Relaxed structures from a DFT study of an adlayer of Cp on N/Ti-terminated TiN(100)

They can include metastable forms and reference structures, such as a clean host or a free molecule. Learned potentials proposed many of the starting structures, and made any amorphous part.

A slab (C5H5N60Ti60), relaxed in rev-vdW-DF2 with the first 60 atoms held:
130
Lattice="12.3329 0 0 -5.8037 10.882 0 0 0 25" pbc="T T F"
N 0.01 0 6
Ti 7.627 0.363 6
N 2.912 0.726 6
Ti 10.529 1.088 6
N 5.814 1.451 6
Ti 1.098 1.814 6
N 8.716 2.176 6
Ti 4 2.539 6
N -0.715 2.902 6
Ti 6.902 3.265 6
N 2.186 3.627 6
Ti 9.804 3.99 6
N 5.088 4.353 6
Ti 0.373 4.715 6
N 7.99 5.078 6
Ti 3.275 5.441 6
N -1.441 5.804 6
Ti 6.177 6.167 6
N 1.461 6.529 6
Ti -3.255 6.892 6
N 4.363 7.255 6
Ti -0.353 7.617 6
N 7.265 7.98 6
Ti 2.549 8.343 6
N -2.166 8.706 6
Ti 5.451 9.068 6
N 0.736 9.431 6
Ti -3.98 9.794 6
N 3.637 10.156 6
Ti -1.078 10.519 6
Ti 0.01 0 8.115
N 7.627 0.363 8.115
Ti 2.912 0.726 8.115
N 10.529 1.088 8.115
Ti 5.814 1.451 8.115
N 1.098 1.814 8.115
Ti 8.716 2.176 8.115
N 4 2.539 8.115
Ti -0.715 2.902 8.115
N 6.902 3.265 8.115
Ti 2.186 3.627 8.115
N 9.804 3.99 8.115
Ti 5.088 4.353 8.115
N 0.373 4.715 8.115
Ti 7.99 5.078 8.115
N 3.275 5.441 8.115
Ti -1.441 5.804 8.115
N 6.177 6.167 8.115
Ti 1.461 6.529 8.115
N -3.255 6.892 8.115
Ti 4.363 7.255 8.115
N -0.353 7.617 8.115
Ti 7.265 7.98 8.115
N 2.549 8.343 8.115
Ti -2.166 8.706 8.115
N 5.451 9.068 8.115
Ti 0.736 9.431 8.115
N -3.98 9.794 8.115
Ti 3.637 10.156 8.115
N -1.078 10.519 8.115
N 0.01 0.005 10.248
Ti 7.63 0.362 10.223
N 2.911 0.728 10.249
Ti 10.532 1.093 10.228
N 5.814 1.451 10.247
Ti 1.097 1.827 10.235
N 8.72 2.178 10.248
Ti 3.994 2.543 10.229
Ti 6.904 3.264 10.224
Ti 9.816 3.995 10.235
N 5.086 4.354 10.249
Ti 0.375 4.718 10.195
N 7.992 5.078 10.249
Ti 3.259 5.438 10.234
Ti 6.175 6.168 10.224
Ti -3.249 6.889 10.229
N 4.359 7.252 10.25
Ti -0.348 7.603 10.234
N 7.265 7.98 10.247
Ti 2.544 8.333 10.23
N -2.164 8.704 10.248
Ti 5.449 9.07 10.223
N 0.735 9.427 10.25
Ti -3.982 9.796 10.224
N 3.637 10.155 10.246
Ti -1.076 10.519 10.224
N -0.715 2.903 10.255
N 2.186 3.628 10.255
N -1.44 5.804 10.255
N 1.46 6.527 10.256
Ti 0.008 0.004 12.241
Ti 2.913 0.731 12.243
Ti 5.816 1.45 12.24
Ti 8.72 2.177 12.242
Ti 5.086 4.35 12.241
N 0.366 4.708 12.221
Ti 7.995 5.082 12.243
Ti 4.358 7.254 12.242
Ti 7.263 7.981 12.24
Ti -2.168 8.702 12.24
Ti 0.738 9.426 12.242
Ti 3.638 10.157 12.241
Ti -0.706 2.918 12.288
Ti 2.166 3.641 12.299
Ti -1.421 5.793 12.296
Ti 1.448 6.508 12.311
N 7.627 0.363 12.391
N 10.529 1.088 12.399
N 1.102 1.801 12.371
N 4.001 2.54 12.402
N 6.902 3.265 12.392
N 9.791 3.988 12.371
N 3.289 5.445 12.367
N 6.177 6.167 12.392
N -3.254 6.894 12.402
N -0.356 7.632 12.367
N 2.549 8.342 12.399
N 5.451 9.068 12.391
N -3.98 9.794 12.392
N -1.078 10.52 12.392
C 1.052 5.761 14.812
C 1.563 4.431 14.865
C -0.369 5.682 14.888
H 1.643 6.672 14.95
C 0.462 3.543 14.97
H 2.615 4.163 14.989
C -0.727 4.314 14.983
H -1.045 6.53 15.01
H 0.527 2.464 15.102
H -1.736 3.929 15.118

A slab (C5H5N60Ti60), relaxed in rev-vdW-DF2 with the first 60 atoms held:
130
Lattice="12.3329 0 0 -5.8037 10.882 0 0 0 25" pbc="T T F"
N 0.01 0 6
Ti 7.627 0.363 6
N 2.912 0.726 6
Ti 10.529 1.088 6
N 5.814 1.451 6
Ti 1.098 1.814 6
N 8.716 2.176 6
Ti 4 2.539 6
N -0.715 2.902 6
Ti 6.902 3.265 6
N 2.186 3.627 6
Ti 9.804 3.99 6
N 5.088 4.353 6
Ti 0.373 4.715 6
N 7.99 5.078 6
Ti 3.275 5.441 6
N -1.441 5.804 6
Ti 6.177 6.167 6
N 1.461 6.529 6
Ti -3.255 6.892 6
N 4.363 7.255 6
Ti -0.353 7.617 6
N 7.265 7.98 6
Ti 2.549 8.343 6
N -2.166 8.706 6
Ti 5.451 9.068 6
N 0.736 9.431 6
Ti -3.98 9.794 6
N 3.637 10.156 6
Ti -1.078 10.519 6
Ti 0.01 0 8.115
N 7.627 0.363 8.115
Ti 2.912 0.726 8.115
N 10.529 1.088 8.115
Ti 5.814 1.451 8.115
N 1.098 1.814 8.115
Ti 8.716 2.176 8.115
N 4 2.539 8.115
Ti -0.715 2.902 8.115
N 6.902 3.265 8.115
Ti 2.186 3.627 8.115
N 9.804 3.99 8.115
Ti 5.088 4.353 8.115
N 0.373 4.715 8.115
Ti 7.99 5.078 8.115
N 3.275 5.441 8.115
Ti -1.441 5.804 8.115
N 6.177 6.167 8.115
Ti 1.461 6.529 8.115
N -3.255 6.892 8.115
Ti 4.363 7.255 8.115
N -0.353 7.617 8.115
Ti 7.265 7.98 8.115
N 2.549 8.343 8.115
Ti -2.166 8.706 8.115
N 5.451 9.068 8.115
Ti 0.736 9.431 8.115
N -3.98 9.794 8.115
Ti 3.637 10.156 8.115
N -1.078 10.519 8.115
N 0.01 0.004 10.25
Ti 7.629 0.361 10.222
N 2.91 0.727 10.248
Ti 10.535 1.098 10.23
N 5.814 1.451 10.247
Ti 1.093 1.828 10.234
N 8.719 2.179 10.249
Ti 3.994 2.542 10.229
Ti 6.903 3.264 10.224
Ti 9.819 3.993 10.234
N 5.086 4.353 10.249
Ti 0.37 4.713 10.195
N 7.993 5.077 10.249
Ti 3.263 5.436 10.235
Ti 6.174 6.167 10.224
Ti -3.248 6.888 10.229
N 4.359 7.253 10.249
Ti -0.352 7.604 10.235
N 7.265 7.98 10.247
Ti 2.546 8.338 10.228
N -2.165 8.703 10.25
Ti 5.449 9.069 10.223
N 0.735 9.426 10.248
Ti -3.982 9.794 10.224
N 3.638 10.158 10.246
Ti -1.076 10.517 10.224
N -0.714 2.904 10.256
N 2.186 3.627 10.255
N -1.441 5.803 10.255
N 1.46 6.528 10.255
Ti 0.008 0.005 12.243
Ti 2.914 0.729 12.24
Ti 5.815 1.449 12.24
Ti 8.721 2.177 12.242
Ti 5.084 4.348 12.243
N 0.381 4.722 12.221
Ti 7.993 5.081 12.241
Ti 4.358 7.254 12.242
Ti 7.263 7.981 12.24
Ti -2.168 8.699 12.243
Ti 0.737 9.427 12.241
Ti 3.637 10.156 12.241
Ti -0.703 2.923 12.311
Ti 2.167 3.638 12.294
Ti -1.42 5.79 12.301
Ti 1.451 6.513 12.288
N 7.627 0.362 12.391
N 10.53 1.089 12.399
N 1.101 1.799 12.367
N 4 2.537 12.402
N 6.901 3.264 12.392
N 9.789 3.986 12.367
N 3.287 5.443 12.372
N 6.176 6.166 12.392
N -3.256 6.891 12.402
N -0.357 7.629 12.371
N 2.549 8.343 12.399
N 5.451 9.068 12.391
N -3.981 9.793 12.392
N -1.078 10.519 12.392
C -0.343 3.687 14.813
H -0.965 2.797 14.95
C 1.079 3.719 14.898
C -0.809 5.035 14.856
H 1.725 2.848 15.019
C 1.483 5.073 14.989
H -1.851 5.339 14.982
C 0.322 5.884 14.964
H 2.505 5.424 15.124
H 0.293 6.965 15.096

A slab (C5H5N60Ti60), relaxed in rev-vdW-DF2 with the first 60 atoms held:
130
Lattice="12.3329 0 0 -5.8037 10.882 0 0 0 25" pbc="T T F"
N 0.01 0 6
Ti 7.627 0.363 6
N 2.912 0.726 6
Ti 10.529 1.088 6
N 5.814 1.451 6
Ti 1.098 1.814 6
N 8.716 2.176 6
Ti 4 2.539 6
N -0.715 2.902 6
Ti 6.902 3.265 6
N 2.186 3.627 6
Ti 9.804 3.99 6
N 5.088 4.353 6
Ti 0.373 4.715 6
N 7.99 5.078 6
Ti 3.275 5.441 6
N -1.441 5.804 6
Ti 6.177 6.167 6
N 1.461 6.529 6
Ti -3.255 6.892 6
N 4.363 7.255 6
Ti -0.353 7.617 6
N 7.265 7.98 6
Ti 2.549 8.343 6
N -2.166 8.706 6
Ti 5.451 9.068 6
N 0.736 9.431 6
Ti -3.98 9.794 6
N 3.637 10.156 6
Ti -1.078 10.519 6
Ti 0.01 0 8.115
N 7.627 0.363 8.115
Ti 2.912 0.726 8.115
N 10.529 1.088 8.115
Ti 5.814 1.451 8.115
N 1.098 1.814 8.115
Ti 8.716 2.176 8.115
N 4 2.539 8.115
Ti -0.715 2.902 8.115
N 6.902 3.265 8.115
Ti 2.186 3.627 8.115
N 9.804 3.99 8.115
Ti 5.088 4.353 8.115
N 0.373 4.715 8.115
Ti 7.99 5.078 8.115
N 3.275 5.441 8.115
Ti -1.441 5.804 8.115
N 6.177 6.167 8.115
Ti 1.461 6.529 8.115
N -3.255 6.892 8.115
Ti 4.363 7.255 8.115
N -0.353 7.617 8.115
Ti 7.265 7.98 8.115
N 2.549 8.343 8.115
Ti -2.166 8.706 8.115
N 5.451 9.068 8.115
Ti 0.736 9.431 8.115
N -3.98 9.794 8.115
Ti 3.637 10.156 8.115
N -1.078 10.519 8.115
N 0.008 0 10.249
Ti 7.625 0.363 10.195
N 2.915 0.725 10.249
Ti 10.517 1.085 10.234
Ti 1.096 1.815 10.224
Ti 4.008 2.534 10.23
N -0.719 2.901 10.249
Ti 6.903 3.25 10.234
N 2.187 3.627 10.248
Ti 9.8 3.984 10.228
N 5.089 4.351 10.25
Ti 0.37 4.717 10.223
N 7.99 5.074 10.248
Ti 3.273 5.442 10.224
N -1.441 5.805 10.246
Ti 6.178 6.165 10.224
N 1.461 6.534 10.25
Ti -3.253 6.891 10.222
N 4.361 7.257 10.248
Ti -0.348 7.626 10.229
N 7.265 7.98 10.247
Ti 2.544 8.356 10.234
N -2.162 8.709 10.249
Ti 5.447 9.071 10.228
Ti -3.978 9.793 10.224
Ti -1.063 10.525 10.235
N 5.814 1.451 10.255
N 8.715 2.175 10.255
N 0.736 9.433 10.256
N 3.637 10.156 10.254
N 7.638 0.364 12.22
Ti 2.915 0.729 12.242
Ti -0.721 2.902 12.242
Ti 2.184 3.629 12.24
Ti 5.087 4.348 12.242
Ti 7.992 5.075 12.24
Ti -1.442 5.804 12.241
Ti 1.458 6.535 12.243
Ti 4.364 7.259 12.241
Ti 7.266 7.979 12.24
Ti -2.162 8.706 12.241
Ti -5.797 10.879 12.242
Ti 5.836 1.438 12.307
Ti 8.705 2.159 12.294
Ti 0.748 9.453 12.305
Ti 3.62 10.167 12.288
N 10.542 1.091 12.371
N 1.098 1.814 12.392
N 4 2.539 12.402
N 6.897 3.279 12.367
N 9.803 3.991 12.4
N 0.373 4.716 12.391
N 3.274 5.441 12.392
N 6.176 6.167 12.392
N -3.255 6.892 12.391
N -0.353 7.619 12.4
N 2.552 8.33 12.37
N 5.451 9.068 12.401
N -3.981 9.794 12.392
N -1.093 10.516 12.367
C 6.493 0.864 14.822
C 0.996 10.352 14.841
C 7.719 1.579 14.916
C 2.407 10.219 14.944
C 8.774 0.636 14.989
H 5.496 1.294 14.956
H 7.815 2.658 15.038
H 0.269 9.547 14.971
H 9.829 0.87 15.124
H 2.948 9.282 15.073

A slab (C5H5N60Ti60), relaxed in rev-vdW-DF2 with the first 60 atoms held:
130
Lattice="12.3329 0 0 -5.8037 10.882 0 0 0 25" pbc="T T F"
N 0.01 0 6
Ti 7.627 0.363 6
N 2.912 0.726 6
Ti 10.529 1.088 6
N 5.814 1.451 6
Ti 1.098 1.814 6
N 8.716 2.176 6
Ti 4 2.539 6
N -0.715 2.902 6
Ti 6.902 3.265 6
N 2.186 3.627 6
Ti 9.804 3.99 6
N 5.088 4.353 6
Ti 0.373 4.715 6
N 7.99 5.078 6
Ti 3.275 5.441 6
N -1.441 5.804 6
Ti 6.177 6.167 6
N 1.461 6.529 6
Ti -3.255 6.892 6
N 4.363 7.255 6
Ti -0.353 7.617 6
N 7.265 7.98 6
Ti 2.549 8.343 6
N -2.166 8.706 6
Ti 5.451 9.068 6
N 0.736 9.431 6
Ti -3.98 9.794 6
N 3.637 10.156 6
Ti -1.078 10.519 6
Ti 0.01 0 8.115
N 7.627 0.363 8.115
Ti 2.912 0.726 8.115
N 10.529 1.088 8.115
Ti 5.814 1.451 8.115
N 1.098 1.814 8.115
Ti 8.716 2.176 8.115
N 4 2.539 8.115
Ti -0.715 2.902 8.115
N 6.902 3.265 8.115
Ti 2.186 3.627 8.115
N 9.804 3.99 8.115
Ti 5.088 4.353 8.115
N 0.373 4.715 8.115
Ti 7.99 5.078 8.115
N 3.275 5.441 8.115
Ti -1.441 5.804 8.115
N 6.177 6.167 8.115
Ti 1.461 6.529 8.115
N -3.255 6.892 8.115
Ti 4.363 7.255 8.115
N -0.353 7.617 8.115
Ti 7.265 7.98 8.115
N 2.549 8.343 8.115
Ti -2.166 8.706 8.115
N 5.451 9.068 8.115
Ti 0.736 9.431 8.115
N -3.98 9.794 8.115
Ti 3.637 10.156 8.115
N -1.078 10.519 8.115
Ti 7.628 0.365 10.228
Ti 10.536 1.084 10.226
N 5.815 1.451 10.245
Ti 1.101 1.813 10.227
Ti 4.024 2.58 10.23
N -0.714 2.902 10.247
Ti 6.862 3.288 10.23
N 2.186 3.628 10.245
Ti 9.803 3.988 10.228
N 5.089 4.353 10.244
Ti 0.375 4.717 10.228
N 7.99 5.077 10.245
Ti 3.314 5.416 10.23
N -1.442 5.803 10.246
Ti 6.152 6.126 10.231
Ti -3.256 6.893 10.226
N 4.362 7.254 10.245
Ti -0.359 7.621 10.226
Ti 2.548 8.341 10.228
N -2.169 8.708 10.245
Ti 5.453 9.067 10.226
N 0.735 9.432 10.246
Ti -3.98 9.793 10.222
N 3.638 10.155 10.246
Ti -1.08 10.521 10.227
N -5.791 10.88 10.244
N 2.917 0.735 10.251
N 8.711 2.179 10.251
N 1.465 6.526 10.251
N 7.259 7.97 10.251
Ti -0.001 0.006 12.241
Ti 2.897 0.701 12.238
Ti 5.805 1.485 12.238
Ti 8.738 2.162 12.236
Ti -0.704 2.908 12.243
Ti 2.223 3.637 12.239
Ti 7.962 5.07 12.234
Ti -1.452 5.798 12.242
Ti 1.438 6.542 12.236
Ti 4.369 7.223 12.236
Ti 7.279 8.005 12.238
Ti -2.156 8.699 12.241
Ti 0.736 9.444 12.243
Ti 3.637 10.144 12.242
N 4.005 2.547 12.33
N 6.895 3.269 12.342
N 3.281 5.437 12.336
N 6.171 6.157 12.343
N 7.628 0.368 12.399
N 10.529 1.088 12.397
N 1.107 1.815 12.397
N 9.8 3.987 12.4
N 0.377 4.719 12.399
N -3.264 6.89 12.397
N -0.352 7.617 12.397
N 2.548 8.337 12.4
N 5.454 9.059 12.396
N -3.981 9.793 12.396
N -1.081 10.528 12.398
Ti 5.086 4.351 12.969
H 5.086 2.056 15.029
C 5.09 3.145 15.026
H 2.901 3.65 15.001
C 3.938 3.984 14.996
H 7.267 3.643 15.129
C 6.234 3.98 15.114
C 4.385 5.334 15.063
C 5.799 5.323 15.138
H 3.748 6.216 15.069
H 6.441 6.2 15.16

A slab (C5H5N60Ti60), relaxed in rev-vdW-DF2 with the first 60 atoms held:
130
Lattice="12.3329 0 0 -5.8037 10.882 0 0 0 25" pbc="T T F"
N 0.01 0 6
Ti 7.627 0.363 6
N 2.912 0.726 6
Ti 10.529 1.088 6
N 5.814 1.451 6
Ti 1.098 1.814 6
N 8.716 2.176 6
Ti 4 2.539 6
N -0.715 2.902 6
Ti 6.902 3.265 6
N 2.186 3.627 6
Ti 9.804 3.99 6
N 5.088 4.353 6
Ti 0.373 4.715 6
N 7.99 5.078 6
Ti 3.275 5.441 6
N -1.441 5.804 6
Ti 6.177 6.167 6
N 1.461 6.529 6
Ti -3.255 6.892 6
N 4.363 7.255 6
Ti -0.353 7.617 6
N 7.265 7.98 6
Ti 2.549 8.343 6
N -2.166 8.706 6
Ti 5.451 9.068 6
N 0.736 9.431 6
Ti -3.98 9.794 6
N 3.637 10.156 6
Ti -1.078 10.519 6
Ti 0.01 0 8.115
N 7.627 0.363 8.115
Ti 2.912 0.726 8.115
N 10.529 1.088 8.115
Ti 5.814 1.451 8.115
N 1.098 1.814 8.115
Ti 8.716 2.176 8.115
N 4 2.539 8.115
Ti -0.715 2.902 8.115
N 6.902 3.265 8.115
Ti 2.186 3.627 8.115
N 9.804 3.99 8.115
Ti 5.088 4.353 8.115
N 0.373 4.715 8.115
Ti 7.99 5.078 8.115
N 3.275 5.441 8.115
Ti -1.441 5.804 8.115
N 6.177 6.167 8.115
Ti 1.461 6.529 8.115
N -3.255 6.892 8.115
Ti 4.363 7.255 8.115
N -0.353 7.617 8.115
Ti 7.265 7.98 8.115
N 2.549 8.343 8.115
Ti -2.166 8.706 8.115
N 5.451 9.068 8.115
Ti 0.736 9.431 8.115
N -3.98 9.794 8.115
Ti 3.637 10.156 8.115
N -1.078 10.519 8.115
Ti 7.626 0.364 10.224
N 2.912 0.725 10.246
Ti 10.531 1.087 10.224
N 5.814 1.456 10.248
Ti 1.101 1.812 10.223
N 8.714 2.179 10.25
Ti 4.004 2.545 10.228
N -0.716 2.902 10.248
Ti 6.901 3.28 10.235
N 2.19 3.629 10.249
Ti 9.796 3.995 10.23
Ti 0.375 4.715 10.224
Ti 3.287 5.444 10.235
N -1.443 5.804 10.249
Ti 6.179 6.167 10.195
N 1.463 6.529 10.249
Ti -3.27 6.887 10.234
Ti -0.354 7.618 10.224
Ti 2.553 8.341 10.228
N -2.17 8.703 10.249
Ti 5.456 9.055 10.234
N 0.735 9.431 10.247
Ti -3.985 9.785 10.229
N 3.639 10.155 10.248
Ti -1.08 10.52 10.222
N -5.793 10.878 10.25
N 5.09 4.354 10.255
N 7.99 5.079 10.255
N 4.363 7.255 10.254
N 7.264 7.978 10.256
Ti 2.913 0.725 12.241
Ti 5.812 1.455 12.241
Ti 8.717 2.182 12.243
Ti -0.713 2.901 12.24
Ti 2.192 3.628 12.243
Ti -1.444 5.8 12.242
N 6.166 6.167 12.221
Ti 1.464 6.533 12.242
Ti -2.171 8.705 12.241
Ti 0.734 9.432 12.24
Ti 3.636 10.153 12.241
Ti -5.791 10.876 12.243
Ti 5.099 4.37 12.294
Ti 7.968 5.092 12.307
Ti 4.38 7.245 12.287
Ti 7.253 7.959 12.305
N 7.628 0.363 12.392
N 10.53 1.089 12.392
N 1.099 1.814 12.391
N 4.001 2.539 12.399
N 6.907 3.251 12.368
N 9.804 3.991 12.402
N 0.373 4.715 12.392
N 3.262 5.438 12.372
N -3.239 6.895 12.366
N -0.352 7.618 12.392
N 2.549 8.344 12.401
N 5.448 9.082 12.37
N -3.979 9.792 12.4
N -1.078 10.519 12.39
C 7.3 5.637 14.819
C 7.05 7.043 14.846
C 6.044 4.974 14.91
H 5.904 3.899 15.034
H 8.278 5.165 14.952
C 5.03 5.96 14.991
C 5.648 7.234 14.954
H 7.811 7.817 14.973
H 3.966 5.77 15.13
H 5.147 8.193 15.082

A slab (C10H10N60Ti60), relaxed in rev-vdW-DF2 with the first 60 atoms held:
140
Lattice="12.3329 0 0 -5.8037 10.882 0 0 0 25" pbc="T T F"
N 0.01 0 6
Ti 7.627 0.363 6
N 2.912 0.726 6
Ti 10.529 1.088 6
N 5.814 1.451 6
Ti 1.098 1.814 6
N 8.716 2.176 6
Ti 4 2.539 6
N -0.715 2.902 6
Ti 6.902 3.265 6
N 2.186 3.627 6
Ti 9.804 3.99 6
N 5.088 4.353 6
Ti 0.373 4.715 6
N 7.99 5.078 6
Ti 3.275 5.441 6
N -1.441 5.804 6
Ti 6.177 6.167 6
N 1.461 6.529 6
Ti -3.255 6.892 6
N 4.363 7.255 6
Ti -0.353 7.617 6
N 7.265 7.98 6
Ti 2.549 8.343 6
N -2.166 8.706 6
Ti 5.451 9.068 6
N 0.736 9.431 6
Ti -3.98 9.794 6
N 3.637 10.156 6
Ti -1.078 10.519 6
Ti 0.01 0 8.115
N 7.627 0.363 8.115
Ti 2.912 0.726 8.115
N 10.529 1.088 8.115
Ti 5.814 1.451 8.115
N 1.098 1.814 8.115
Ti 8.716 2.176 8.115
N 4 2.539 8.115
Ti -0.715 2.902 8.115
N 6.902 3.265 8.115
Ti 2.186 3.627 8.115
N 9.804 3.99 8.115
Ti 5.088 4.353 8.115
N 0.373 4.715 8.115
Ti 7.99 5.078 8.115
N 3.275 5.441 8.115
Ti -1.441 5.804 8.115
N 6.177 6.167 8.115
Ti 1.461 6.529 8.115
N -3.255 6.892 8.115
Ti 4.363 7.255 8.115
N -0.353 7.617 8.115
Ti 7.265 7.98 8.115
N 2.549 8.343 8.115
Ti -2.166 8.706 8.115
N 5.451 9.068 8.115
Ti 0.736 9.431 8.115
N -3.98 9.794 8.115
Ti 3.637 10.156 8.115
N -1.078 10.519 8.115
N 0.011 0.005 10.25
Ti 7.628 0.373 10.234
N 2.914 0.729 10.25
Ti 10.529 1.102 10.236
Ti 1.097 1.828 10.233
Ti 4.005 2.55 10.24
Ti 6.906 3.267 10.197
Ti 9.804 3.99 10.245
Ti 0.37 4.713 10.197
Ti 3.27 5.43 10.24
Ti 6.179 6.152 10.233
Ti -3.254 6.878 10.236
N 4.361 7.251 10.25
Ti -0.353 7.607 10.234
N 7.264 7.975 10.25
Ti 2.544 8.34 10.227
N -2.166 8.702 10.249
Ti 5.451 9.069 10.222
Ti -3.979 9.793 10.222
N 3.637 10.16 10.249
Ti -1.073 10.522 10.227
N 5.814 1.453 10.255
N 8.719 2.179 10.258
N -0.716 2.905 10.257
N 2.188 3.627 10.256
N 5.088 4.353 10.256
N 7.992 5.075 10.257
N -1.444 5.801 10.258
N 1.461 6.527 10.255
N 0.736 9.431 10.25
Ti 0.009 0.004 12.241
Ti 2.919 0.729 12.239
N 6.896 3.255 12.219
N 0.381 4.724 12.219
Ti 4.356 7.251 12.239
Ti 7.266 7.976 12.241
Ti -2.167 8.699 12.243
Ti 0.736 9.431 12.243
Ti 3.638 10.162 12.242
Ti 5.824 1.465 12.285
Ti 8.703 2.19 12.298
Ti -0.704 2.92 12.312
Ti 2.172 3.642 12.304
N 9.805 3.991 12.349
Ti 5.104 4.338 12.303
Ti 7.979 5.06 12.313
Ti -1.427 5.79 12.297
Ti 1.451 6.515 12.286
N 7.631 0.352 12.371
N 10.532 1.09 12.41
N 1.101 1.797 12.361
N 3.986 2.535 12.38
N 3.29 5.445 12.379
N 6.174 6.183 12.362
N -3.257 6.891 12.41
N -0.356 7.628 12.372
N 2.549 8.344 12.399
N 5.452 9.069 12.389
N -3.98 9.793 12.389
N -1.078 10.518 12.399
C -0.249 3.626 14.805
C 7.484 4.387 14.803
C 8.087 3.098 14.89
C 1.174 3.721 14.863
C 6.068 4.205 14.855
C -0.773 4.949 14.883
H 8.001 5.341 14.949
C 7.052 2.135 14.988
H -0.822 2.704 14.95
C 5.81 2.816 14.969
H 1.858 2.878 14.987
H 9.153 2.908 15.022
H 5.335 5.005 14.983
C 1.517 5.091 14.973
H -1.826 5.206 15.017
C 0.319 5.848 14.98
H 7.192 1.064 15.133
H 4.829 2.363 15.106
H 2.523 5.484 15.107
H 0.243 6.925 15.126

A slab (C10H10N60Ti60), relaxed in rev-vdW-DF2 with the first 60 atoms held:
140
Lattice="12.3329 0 0 -5.8037 10.882 0 0 0 25" pbc="T T F"
N 0.01 0 6
Ti 7.627 0.363 6
N 2.912 0.726 6
Ti 10.529 1.088 6
N 5.814 1.451 6
Ti 1.098 1.814 6
N 8.716 2.176 6
Ti 4 2.539 6
N -0.715 2.902 6
Ti 6.902 3.265 6
N 2.186 3.627 6
Ti 9.804 3.99 6
N 5.088 4.353 6
Ti 0.373 4.715 6
N 7.99 5.078 6
Ti 3.275 5.441 6
N -1.441 5.804 6
Ti 6.177 6.167 6
N 1.461 6.529 6
Ti -3.255 6.892 6
N 4.363 7.255 6
Ti -0.353 7.617 6
N 7.265 7.98 6
Ti 2.549 8.343 6
N -2.166 8.706 6
Ti 5.451 9.068 6
N 0.736 9.431 6
Ti -3.98 9.794 6
N 3.637 10.156 6
Ti -1.078 10.519 6
Ti 0.01 0 8.115
N 7.627 0.363 8.115
Ti 2.912 0.726 8.115
N 10.529 1.088 8.115
Ti 5.814 1.451 8.115
N 1.098 1.814 8.115
Ti 8.716 2.176 8.115
N 4 2.539 8.115
Ti -0.715 2.902 8.115
N 6.902 3.265 8.115
Ti 2.186 3.627 8.115
N 9.804 3.99 8.115
Ti 5.088 4.353 8.115
N 0.373 4.715 8.115
Ti 7.99 5.078 8.115
N 3.275 5.441 8.115
Ti -1.441 5.804 8.115
N 6.177 6.167 8.115
Ti 1.461 6.529 8.115
N -3.255 6.892 8.115
Ti 4.363 7.255 8.115
N -0.353 7.617 8.115
Ti 7.265 7.98 8.115
N 2.549 8.343 8.115
Ti -2.166 8.706 8.115
N 5.451 9.068 8.115
Ti 0.736 9.431 8.115
N -3.98 9.794 8.115
Ti 3.637 10.156 8.115
N -1.078 10.519 8.115
Ti 7.625 0.377 10.233
Ti 10.526 1.101 10.236
Ti 1.095 1.825 10.234
Ti 4.01 2.544 10.238
Ti 6.904 3.26 10.197
Ti 9.806 3.989 10.245
Ti 0.367 4.718 10.197
Ti 3.268 5.435 10.239
Ti 6.176 6.156 10.234
Ti -3.249 6.881 10.234
Ti -0.353 7.603 10.233
N 7.266 7.975 10.25
Ti 2.543 8.336 10.228
N -2.164 8.705 10.249
Ti 5.451 9.068 10.222
Ti -3.98 9.793 10.222
N 3.635 10.159 10.248
Ti -1.071 10.528 10.229
N 0.009 0.005 10.251
N 2.914 0.729 10.251
N 5.815 1.453 10.255
N 8.718 2.179 10.257
N -0.717 2.904 10.258
N 2.188 3.627 10.254
N 5.087 4.353 10.255
N 7.992 5.076 10.258
N -1.444 5.801 10.256
N 1.46 6.527 10.255
N 4.36 7.251 10.252
N 0.736 9.431 10.251
Ti 0.009 0.005 12.242
Ti 2.919 0.73 12.242
N 6.9 3.275 12.219
N 0.384 4.713 12.218
Ti 4.355 7.249 12.243
Ti 7.265 7.976 12.241
Ti -2.168 8.699 12.242
Ti 0.735 9.431 12.241
Ti 3.638 10.161 12.24
Ti 5.828 1.471 12.311
Ti 8.697 2.188 12.305
Ti -0.71 2.918 12.304
Ti 2.172 3.64 12.286
Ti 5.102 4.338 12.291
Ti 7.985 5.065 12.289
Ti -1.423 5.79 12.309
Ti 1.448 6.512 12.297
N 7.632 0.347 12.363
N 10.528 1.088 12.411
N 1.099 1.8 12.369
N 3.985 2.534 12.375
N 9.803 3.99 12.351
N 3.288 5.443 12.378
N 6.174 6.178 12.371
N -3.255 6.892 12.41
N -0.358 7.631 12.364
N 2.548 8.342 12.399
N 5.452 9.068 12.39
N -3.981 9.793 12.39
N -1.077 10.52 12.399
C 6.383 2.101 14.808
C 7.78 2.394 14.836
C -0.708 5.298 14.814
H 5.942 1.11 14.948
C 5.681 3.336 14.913
C -0.484 3.89 14.86
C 0.562 5.94 14.886
H 8.576 1.655 14.968
H -1.257 3.129 14.995
H 4.603 3.439 15.038
C 0.915 3.673 14.958
C 7.928 3.801 14.951
C 6.635 4.379 14.996
C 1.557 4.936 14.976
H -1.672 5.795 14.956
H 0.721 7.012 15.013
H 1.398 2.706 15.096
H 8.87 4.328 15.094
H 2.623 5.11 15.112
H 6.414 5.435 15.143
